Relaxed structures from a DFT study of Cp adsorbed on Si-terminated NbSi2(10-12)

They can include metastable forms and reference structures, such as a clean host or a free molecule. Learned potentials proposed many of the starting structures, and made any amorphous part.

A slab (C5H5Nb27Si60), relaxed in rev-vdW-DF2 with the first 45 atoms held:
97
Lattice="14.3393 0 0 -4.658 10.7008 0 0 0 22.5" pbc="T T F"
Si 10.837 1.617 6
Si 6.56 2.243 6.037
Si -0.275 5.184 6
Si 9.787 5.81 6.037
Si 2.952 8.751 6
Si -1.325 9.377 6.037
Si 13.782 0.504 6.487
Si 2.67 4.071 6.487
Si 5.897 7.638 6.487
Nb 8.364 0.541 6.881
Si 4.105 1.081 6.863
Nb 11.592 4.108 6.881
Si 7.332 4.648 6.863
Nb 0.479 7.674 6.881
Si 10.559 8.215 6.863
Nb 0.284 2.986 7.313
Nb 3.511 6.553 7.313
Nb 6.738 10.12 7.313
Nb 1.702 0.082 7.744
Nb 4.929 3.648 7.744
Nb 8.156 7.215 7.744
Si 9.119 3.031 7.763
Si -1.993 6.598 7.763
Si 1.234 10.165 7.763
Si 12.238 1.901 8.138
Si 1.126 5.468 8.138
Si 4.353 9.035 8.138
Si 6.803 2.023 8.588
Si 2.526 2.649 8.626
Si 10.03 5.59 8.588
Si 5.753 6.216 8.626
Si -1.082 9.157 8.588
Si 8.981 9.783 8.626
Si 9.748 0.911 9.076
Si -1.364 4.478 9.076
Si 1.863 8.045 9.076
Nb 4.331 0.947 9.47
Si 0.071 1.487 9.451
Nb 7.558 4.514 9.47
Si 3.298 5.054 9.451
Nb 10.785 8.081 9.47
Si 6.525 8.621 9.451
Nb 10.589 3.393 9.901
Nb -0.523 6.96 9.901
Nb 2.704 10.526 9.901
Nb 12.001 0.494 10.302
Si 5.09 3.436 10.319
Si 8.302 6.985 10.318
Nb 4.124 7.624 10.311
Si -2.799 10.558 10.325
Nb 0.906 4.089 10.4
Si 8.227 2.311 10.708
Si 11.424 5.875 10.706
Si 0.34 9.413 10.729
Si 2.781 2.401 11.155
Si 12.853 3.078 11.207
Si 1.745 6.694 11.189
Si 9.171 9.562 11.222
Si 4.949 10.188 11.163
Si 5.969 6.006 11.255
Si 5.719 1.362 11.68
Si 8.917 4.897 11.722
Si -2.159 8.471 11.72
Nb 0.301 1.362 12.046
Nb 3.565 4.945 12.008
Nb 6.765 8.517 12.034
Si -0.755 5.457 12.128
Si 10.461 1.896 12.21
Si 2.565 9.032 12.219
Nb 3.354 0.212 12.411
Nb 6.573 3.778 12.419
Nb 9.797 7.343 12.395
Nb 7.976 0.9 12.832
Si 12.259 0.21 12.936
Nb 11.173 4.435 12.867
Nb 0.086 8.003 12.936
Si 4.384 7.353 12.959
Si 1.577 3.389 13.119
Si 4.14 2.661 13.24
Si 7.413 6.207 13.231
Si -3.731 9.764 13.185
Si 1.403 5.734 13.386
Si -2.255 6.818 13.526
Si 12.741 2.546 13.586
Si 8.904 3.285 13.606
Si 4.977 9.772 13.555
Si 1.037 10.423 13.6
H 1.925 8.181 15.375
C 1.009 8.768 15.372
C -0.298 8.273 15.569
C 0.982 10.239 15.591
H -0.533 7.227 15.754
C -1.153 9.389 15.901
C -0.401 10.54 15.956
H 6.485 0.04 16.066
H -2.225 9.317 16.079
H 3.884 0.842 16.16

A slab (C5H5Nb27Si60), relaxed in rev-vdW-DF2 with the first 45 atoms held:
97
Lattice="14.3393 0 0 -4.658 10.7008 0 0 0 22.5" pbc="T T F"
Si 10.837 1.617 6
Si 6.56 2.243 6.037
Si -0.275 5.184 6
Si 9.787 5.81 6.037
Si 2.952 8.751 6
Si -1.325 9.377 6.037
Si 13.782 0.504 6.487
Si 2.67 4.071 6.487
Si 5.897 7.638 6.487
Nb 8.364 0.541 6.881
Si 4.105 1.081 6.863
Nb 11.592 4.108 6.881
Si 7.332 4.648 6.863
Nb 0.479 7.674 6.881
Si 10.559 8.215 6.863
Nb 0.284 2.986 7.313
Nb 3.511 6.553 7.313
Nb 6.738 10.12 7.313
Nb 1.702 0.082 7.744
Nb 4.929 3.648 7.744
Nb 8.156 7.215 7.744
Si 9.119 3.031 7.763
Si -1.993 6.598 7.763
Si 1.234 10.165 7.763
Si 12.238 1.901 8.138
Si 1.126 5.468 8.138
Si 4.353 9.035 8.138
Si 6.803 2.023 8.588
Si 2.526 2.649 8.626
Si 10.03 5.59 8.588
Si 5.753 6.216 8.626
Si -1.082 9.157 8.588
Si 8.981 9.783 8.626
Si 9.748 0.911 9.076
Si -1.364 4.478 9.076
Si 1.863 8.045 9.076
Nb 4.331 0.947 9.47
Si 0.071 1.487 9.451
Nb 7.558 4.514 9.47
Si 3.298 5.054 9.451
Nb 10.785 8.081 9.47
Si 6.525 8.621 9.451
Nb 10.589 3.393 9.901
Nb -0.523 6.96 9.901
Nb 2.704 10.526 9.901
Nb 12.004 0.495 10.31
Si 5.076 3.424 10.316
Nb 0.891 4.059 10.306
Si 8.312 6.998 10.319
Nb 4.121 7.641 10.322
Si -2.808 10.555 10.32
Si 8.221 2.307 10.719
Si 11.449 5.871 10.712
Si 0.331 9.441 10.715
Si 2.724 2.429 11.248
Si 12.834 3.068 11.177
Si 5.968 5.993 11.221
Si 1.726 6.633 11.186
Si 4.975 10.261 11.198
Si 9.183 9.566 11.253
Si 5.71 1.34 11.704
Si 8.944 4.911 11.677
Si -2.179 8.461 11.714
Nb 0.303 1.38 12.036
Nb 3.53 4.927 12.036
Nb 6.766 8.512 12.024
Si 10.45 1.904 12.214
Si -0.653 5.466 12.209
Si 2.59 9.006 12.252
Nb 3.341 0.21 12.402
Nb 6.574 3.785 12.394
Nb 9.809 7.341 12.408
Si 12.268 0.223 12.943
Nb 7.954 0.9 12.924
Si 1.15 3.774 12.943
Nb 11.19 4.454 12.871
Si 4.44 7.224 12.922
Nb 0.083 8.008 12.867
Si 4.195 2.623 13.21
Si 7.425 6.2 13.203
Si -3.696 9.767 13.215
Si 4.846 9.48 13.549
Si 0.981 10.422 13.529
Si 12.82 2.61 13.57
Si 8.891 3.369 13.567
Si 1.655 6.124 13.578
Si -2.199 6.86 13.606
C 9.057 0.558 15.286
H 9.711 1.429 15.259
C 4.916 9.862 15.463
C 7.703 0.556 15.666
H 7.085 1.446 15.778
H 5.94 9.715 15.826
C 3.802 9.127 16.074
C 2.706 9.941 16.16
H 3.838 8.067 16.326
H 1.718 9.645 16.511

A slab (C5H5Nb27Si60), relaxed in rev-vdW-DF2 with the first 45 atoms held:
97
Lattice="14.3393 0 0 -4.658 10.7008 0 0 0 22.5" pbc="T T F"
Si 10.837 1.617 6
Si 6.56 2.243 6.037
Si -0.275 5.184 6
Si 9.787 5.81 6.037
Si 2.952 8.751 6
Si -1.325 9.377 6.037
Si 13.782 0.504 6.487
Si 2.67 4.071 6.487
Si 5.897 7.638 6.487
Nb 8.364 0.541 6.881
Si 4.105 1.081 6.863
Nb 11.592 4.108 6.881
Si 7.332 4.648 6.863
Nb 0.479 7.674 6.881
Si 10.559 8.215 6.863
Nb 0.284 2.986 7.313
Nb 3.511 6.553 7.313
Nb 6.738 10.12 7.313
Nb 1.702 0.082 7.744
Nb 4.929 3.648 7.744
Nb 8.156 7.215 7.744
Si 9.119 3.031 7.763
Si -1.993 6.598 7.763
Si 1.234 10.165 7.763
Si 12.238 1.901 8.138
Si 1.126 5.468 8.138
Si 4.353 9.035 8.138
Si 6.803 2.023 8.588
Si 2.526 2.649 8.626
Si 10.03 5.59 8.588
Si 5.753 6.216 8.626
Si -1.082 9.157 8.588
Si 8.981 9.783 8.626
Si 9.748 0.911 9.076
Si -1.364 4.478 9.076
Si 1.863 8.045 9.076
Nb 4.331 0.947 9.47
Si 0.071 1.487 9.451
Nb 7.558 4.514 9.47
Si 3.298 5.054 9.451
Nb 10.785 8.081 9.47
Si 6.525 8.621 9.451
Nb 10.589 3.393 9.901
Nb -0.523 6.96 9.901
Nb 2.704 10.526 9.901
Nb 12.005 0.495 10.309
Si 5.076 3.424 10.316
Nb 0.891 4.059 10.306
Si 8.312 6.998 10.319
Nb 4.121 7.641 10.322
Si -2.808 10.555 10.32
Si 8.222 2.307 10.719
Si 11.449 5.871 10.712
Si 0.331 9.441 10.715
Si 2.724 2.429 11.247
Si 12.835 3.068 11.177
Si 5.969 5.993 11.221
Si 1.727 6.634 11.187
Si 4.976 10.261 11.2
Si 9.184 9.565 11.252
Si 5.71 1.34 11.705
Si 8.945 4.912 11.676
Si -2.179 8.461 11.714
Nb 0.304 1.38 12.035
Nb 3.53 4.927 12.036
Nb 6.767 8.512 12.024
Si 10.451 1.905 12.21
Si -0.652 5.467 12.209
Si 2.589 9.007 12.25
Nb 3.342 0.21 12.402
Nb 6.574 3.786 12.394
Nb 9.809 7.341 12.408
Si 12.271 0.221 12.943
Nb 7.957 0.903 12.924
Si 1.151 3.773 12.943
Nb 11.19 4.455 12.871
Si 4.444 7.221 12.924
Nb 0.083 8.009 12.868
Si 4.195 2.623 13.21
Si 7.425 6.2 13.204
Si -3.696 9.767 13.215
Si 4.843 9.477 13.549
Si 0.983 10.425 13.533
Si 12.819 2.607 13.57
Si 8.892 3.371 13.565
Si 1.652 6.122 13.578
Si -2.199 6.861 13.607
H 9.76 1.435 15.228
C 9.094 0.574 15.272
C 4.936 9.872 15.459
C 7.745 0.594 15.666
H 7.138 1.492 15.772
H 5.962 9.715 15.814
C 3.819 9.16 16.092
C 2.735 9.99 16.179
H 3.844 8.105 16.36
H 1.747 9.714 16.544

A slab (C5H5Nb27Si60), relaxed in rev-vdW-DF2 with the first 45 atoms held:
97
Lattice="14.3393 0 0 -4.658 10.7008 0 0 0 22.5" pbc="T T F"
Si 10.837 1.617 6
Si 6.56 2.243 6.037
Si -0.275 5.184 6
Si 9.787 5.81 6.037
Si 2.952 8.751 6
Si -1.325 9.377 6.037
Si 13.782 0.504 6.487
Si 2.67 4.071 6.487
Si 5.897 7.638 6.487
Nb 8.364 0.541 6.881
Si 4.105 1.081 6.863
Nb 11.592 4.108 6.881
Si 7.332 4.648 6.863
Nb 0.479 7.674 6.881
Si 10.559 8.215 6.863
Nb 0.284 2.986 7.313
Nb 3.511 6.553 7.313
Nb 6.738 10.12 7.313
Nb 1.702 0.082 7.744
Nb 4.929 3.648 7.744
Nb 8.156 7.215 7.744
Si 9.119 3.031 7.763
Si -1.993 6.598 7.763
Si 1.234 10.165 7.763
Si 12.238 1.901 8.138
Si 1.126 5.468 8.138
Si 4.353 9.035 8.138
Si 6.803 2.023 8.588
Si 2.526 2.649 8.626
Si 10.03 5.59 8.588
Si 5.753 6.216 8.626
Si -1.082 9.157 8.588
Si 8.981 9.783 8.626
Si 9.748 0.911 9.076
Si -1.364 4.478 9.076
Si 1.863 8.045 9.076
Nb 4.331 0.947 9.47
Si 0.071 1.487 9.451
Nb 7.558 4.514 9.47
Si 3.298 5.054 9.451
Nb 10.785 8.081 9.47
Si 6.525 8.621 9.451
Nb 10.589 3.393 9.901
Nb -0.523 6.96 9.901
Nb 2.704 10.526 9.901
Nb 12.009 0.498 10.304
Si 5.086 3.424 10.313
Nb 0.883 4.062 10.313
Si 8.31 6.996 10.319
Nb 4.123 7.635 10.309
Si -2.795 10.56 10.314
Si 8.23 2.298 10.715
Si 11.461 5.863 10.729
Si 0.34 9.434 10.709
Si 2.733 2.428 11.237
Si 12.814 3.031 11.15
Si 1.723 6.626 11.159
Si 4.957 10.215 11.179
Si 5.957 6.009 11.256
Si 9.176 9.566 11.263
Si 5.706 1.325 11.706
Si 8.962 4.899 11.693
Si -2.167 8.469 11.674
Nb 0.323 1.372 12.02
Nb 3.534 4.952 12.049
Nb 6.761 8.515 12.039
Si 2.586 9.049 12.227
Si 10.489 1.895 12.255
Si -0.645 5.477 12.262
Nb 3.355 0.207 12.404
Nb 6.576 3.775 12.39
Nb 9.816 7.342 12.403
Si 12.311 0.297 12.923
Nb 7.958 0.887 12.875
Si 1.214 3.895 12.913
Si 4.394 7.408 12.937
Nb 0.077 8.034 12.871
Nb 11.213 4.45 12.959
Si 4.194 2.632 13.205
Si 7.447 6.189 13.21
Si -3.668 9.757 13.205
Si 8.857 3.308 13.543
Si -1.019 2.961 13.591
Si 1.873 6.386 13.576
Si -2.212 6.937 13.59
Si 4.996 9.812 13.582
Si 1.026 10.445 13.617
H 10.837 2.553 15.315
C 11.674 3.243 15.397
C 13.087 2.81 15.558
C 11.606 4.609 15.71
H 10.685 5.186 15.786
H 13.332 1.794 15.879
C -0.556 3.981 16.08
C -1.427 5.043 16.135
H 0.51 4.01 16.304
H -1.169 6.062 16.418

A slab (C5H5Nb27Si60), relaxed in rev-vdW-DF2 with the first 45 atoms held:
97
Lattice="14.3393 0 0 -4.658 10.7008 0 0 0 22.5" pbc="T T F"
Si 10.837 1.617 6
Si 6.56 2.243 6.037
Si -0.275 5.184 6
Si 9.787 5.81 6.037
Si 2.952 8.751 6
Si -1.325 9.377 6.037
Si 13.782 0.504 6.487
Si 2.67 4.071 6.487
Si 5.897 7.638 6.487
Nb 8.364 0.541 6.881
Si 4.105 1.081 6.863
Nb 11.592 4.108 6.881
Si 7.332 4.648 6.863
Nb 0.479 7.674 6.881
Si 10.559 8.215 6.863
Nb 0.284 2.986 7.313
Nb 3.511 6.553 7.313
Nb 6.738 10.12 7.313
Nb 1.702 0.082 7.744
Nb 4.929 3.648 7.744
Nb 8.156 7.215 7.744
Si 9.119 3.031 7.763
Si -1.993 6.598 7.763
Si 1.234 10.165 7.763
Si 12.238 1.901 8.138
Si 1.126 5.468 8.138
Si 4.353 9.035 8.138
Si 6.803 2.023 8.588
Si 2.526 2.649 8.626
Si 10.03 5.59 8.588
Si 5.753 6.216 8.626
Si -1.082 9.157 8.588
Si 8.981 9.783 8.626
Si 9.748 0.911 9.076
Si -1.364 4.478 9.076
Si 1.863 8.045 9.076
Nb 4.331 0.947 9.47
Si 0.071 1.487 9.451
Nb 7.558 4.514 9.47
Si 3.298 5.054 9.451
Nb 10.785 8.081 9.47
Si 6.525 8.621 9.451
Nb 10.589 3.393 9.901
Nb -0.523 6.96 9.901
Nb 2.704 10.526 9.901
Nb 12.004 0.494 10.307
Si 5.096 3.441 10.318
Nb 0.901 4.057 10.301
Si 8.312 6.992 10.316
Nb 4.12 7.625 10.302
Si -2.788 10.563 10.342
Si 8.223 2.299 10.705
Si 11.448 5.868 10.706
Si 0.336 9.442 10.713
Si 12.829 3.077 11.184
Si 5.961 6.002 11.242
Si 1.716 6.632 11.165
Si 9.169 9.55 11.216
Si 4.952 10.206 11.178
Si 2.704 2.419 11.343
Si 8.945 4.901 11.706
Si -2.181 8.463 11.717
Si 5.676 1.321 11.773
Nb 0.281 1.38 12.029
Nb 3.536 4.975 12.011
Nb 6.763 8.515 12.033
Si 10.466 1.9 12.207
Si -0.664 5.47 12.209
Si 2.613 9.003 12.171
Nb 6.611 3.777 12.382
Nb 9.81 7.332 12.397
Nb 3.341 0.178 12.479
Si 12.257 0.224 12.945
Nb 7.968 0.882 12.861
Si 1.114 3.822 12.924
Nb 11.194 4.457 12.866
Si 4.403 7.355 12.945
Nb 0.085 8.005 12.853
Si 4.275 2.776 13.236
Si 7.417 6.2 13.208
Si -3.772 9.754 13.184
Si 12.779 2.58 13.581
Si 8.925 3.291 13.588
Si 1.743 6.2 13.568
Si -2.19 6.861 13.605
Si 4.927 9.73 13.575
Si 1.104 10.329 13.56
H 1.776 1.396 14.723
C 2.823 1.29 14.988
C 3.756 2.438 15.139
H 3.339 3.408 15.444
C 3.418 0.173 15.556
H -1.683 9.881 15.624
C 4.882 1.904 15.904
C 4.688 0.562 16.119
H 5.761 2.482 16.187
H 0.717 10.591 16.631
